Relaxed structures from a DFT study of a 5-layer stack of GaS in AbbA BccB AbbA BccB AbbA stacking; sites lettered from the bottom, anions in capitals

They can include metastable forms, forms that only their symmetry keeps from distorting, and reference structures, such as a clean host or a free molecule. Many lattices were held, and may come from another functional.

A free-standing sheet (10 Ga and 10 S atoms), relaxed in r2SCAN+rVV10:
20
Lattice="3.0972 -1.7882 0 3.0972 1.7882 0 0 0 50" pbc="T T F"
S 0 0 7.16
Ga 2.065 0 8.237
Ga 2.065 0 10.674
S 0 0 11.75
S 2.065 0 14.939
Ga 4.13 0 16.014
Ga 4.13 0 18.452
S 2.065 0 19.527
S 0 0 22.706
Ga 2.065 0 23.782
Ga 2.065 0 26.218
S 0 0 27.294
S 2.065 0 30.473
Ga 4.13 0 31.548
Ga 4.13 0 33.986
S 2.065 0 35.061
S 0 0 38.25
Ga 2.065 0 39.326
Ga 2.065 0 41.763
S 0 0 42.84

A free-standing sheet (10 Ga and 10 S atoms), relaxed in rev-vdW-DF2:
20
Lattice="3.1181 -1.8002 0 3.1181 1.8002 0 0 0 50" pbc="T T F"
S 0 0 7.141
Ga 2.079 0 8.234
Ga 2.079 0 10.688
S 0 0 11.782
S 2.079 0 14.909
Ga 4.157 0 16.002
Ga 4.157 0 18.456
S 2.079 0 19.549
S 0 0 22.679
Ga 2.079 0 23.773
Ga 2.079 0 26.227
S 0 0 27.321
S 2.079 0 30.451
Ga 4.157 0 31.544
Ga 4.157 0 33.998
S 2.079 0 35.091
S 0 0 38.218
Ga 2.079 0 39.312
Ga 2.079 0 41.766
S 0 0 42.859

A free-standing sheet (10 Ga and 10 S atoms), relaxed in optB86b-vdW:
20
Lattice="3.1107 -1.796 0 3.1107 1.796 0 0 0 51" pbc="T T F"
S 0 0 7.653
Ga 2.074 0 8.749
Ga 2.074 0 11.198
S 0 0 12.294
S 2.074 0 15.418
Ga 4.148 0 16.513
Ga 4.148 0 18.963
S 2.074 0 20.058
S 0 0 23.179
Ga 2.074 0 24.275
Ga 2.074 0 26.725
S 0 0 27.821
S 2.074 0 30.942
Ga 4.148 0 32.037
Ga 4.148 0 34.487
S 2.074 0 35.582
S 0 0 38.706
Ga 2.074 0 39.802
Ga 2.074 0 42.251
S 0 0 43.347

A free-standing sheet (10 Ga and 10 S atoms), relaxed in LDA:
20
Lattice="3.059 -1.7661 0 3.059 1.7661 0 0 0 50" pbc="T T F"
S 0 0 7.517
Ga 2.039 0 8.6
Ga 2.039 0 11.009
S 0 0 12.093
S 2.039 0 15.116
Ga 4.079 0 16.2
Ga 4.079 0 18.61
S 2.039 0 19.694
S 0 0 22.711
Ga 2.039 0 23.795
Ga 2.039 0 26.205
S 0 0 27.289
S 2.039 0 30.306
Ga 4.079 0 31.39
Ga 4.079 0 33.8
S 2.039 0 34.884
S 0 0 37.907
Ga 2.039 0 38.991
Ga 2.039 0 41.4
S 0 0 42.483
